Relaxed structures: Fm-3m SrO(100) on Fm-3m BaO(100)

5 cells of SrO(100) on 4 of BaO(100), with [031] along [011]; the film is strained by −4.2% and −4.2% in the plane and +2.4% along its normal. The learned potential PET-MAD placed the film on the substrate, for up to three pairs of terminations. DFT then relaxed up to 6 Å on each side of the interface, with the rest of the substrate held and the rest of the film rigid, and the same atoms of each slab alone.

The strained slab of Fm-3m SrO(100) alone (35 O and 35 Sr atoms), relaxed in r2SCAN+rVV10:
70
Lattice="7.8013 0 0 0 7.8013 0 0 0 30.24" pbc="T T F"
Sr 6.377 0.09 7.245
Sr 1.696 1.65 7.244
Sr 4.817 3.21 7.245
Sr 0.136 4.771 7.246
Sr 3.256 6.331 7.246
O 4.037 0.87 7.319
O 7.157 2.43 7.319
O 2.476 3.99 7.319
O 5.597 5.551 7.319
O 0.916 7.111 7.319
O 6.377 0.09 9.829
O 1.696 1.651 9.829
O 4.817 3.211 9.829
O 0.136 4.771 9.829
O 3.256 6.332 9.829
Sr 4.036 0.871 9.859
Sr 7.157 2.431 9.859
Sr 2.476 3.991 9.86
Sr 5.597 5.552 9.86
Sr 0.916 7.112 9.86
Sr 6.377 0.091 12.485
O 4.037 0.871 12.485
Sr 1.696 1.652 12.485
O 7.157 2.432 12.485
Sr 4.817 3.212 12.485
O 2.477 3.992 12.485
Sr 0.136 4.772 12.485
O 5.597 5.552 12.485
Sr 3.257 6.332 12.485
O 0.916 7.112 12.485
O 6.377 0.091 15.122
Sr 4.037 0.871 15.122
O 1.696 1.652 15.122
Sr 7.157 2.432 15.122
O 4.817 3.212 15.122
Sr 2.477 3.992 15.122
O 0.136 4.772 15.122
Sr 5.597 5.552 15.122
O 3.257 6.332 15.122
Sr 0.916 7.112 15.122
Sr 6.377 0.091 17.759
O 4.037 0.871 17.759
Sr 1.696 1.652 17.759
O 7.157 2.432 17.759
Sr 4.817 3.212 17.759
O 2.477 3.992 17.759
Sr 0.136 4.772 17.759
O 5.597 5.552 17.759
Sr 3.257 6.332 17.759
O 0.916 7.112 17.759
O 6.376 0.091 20.386
Sr 4.036 0.871 20.395
O 1.696 1.652 20.386
Sr 7.157 2.431 20.395
O 4.816 3.212 20.386
Sr 2.476 3.991 20.395
O 0.135 4.772 20.386
Sr 5.596 5.552 20.395
O 3.256 6.332 20.386
Sr 0.915 7.112 20.395
O 4.036 0.867 22.924
O 7.156 2.428 22.924
O 2.476 3.988 22.924
O 5.596 5.548 22.924
O 0.915 7.108 22.924
Sr 6.377 0.088 23.023
Sr 1.696 1.649 23.023
Sr 4.816 3.209 23.023
Sr 0.136 4.769 23.023
Sr 3.256 6.33 23.023
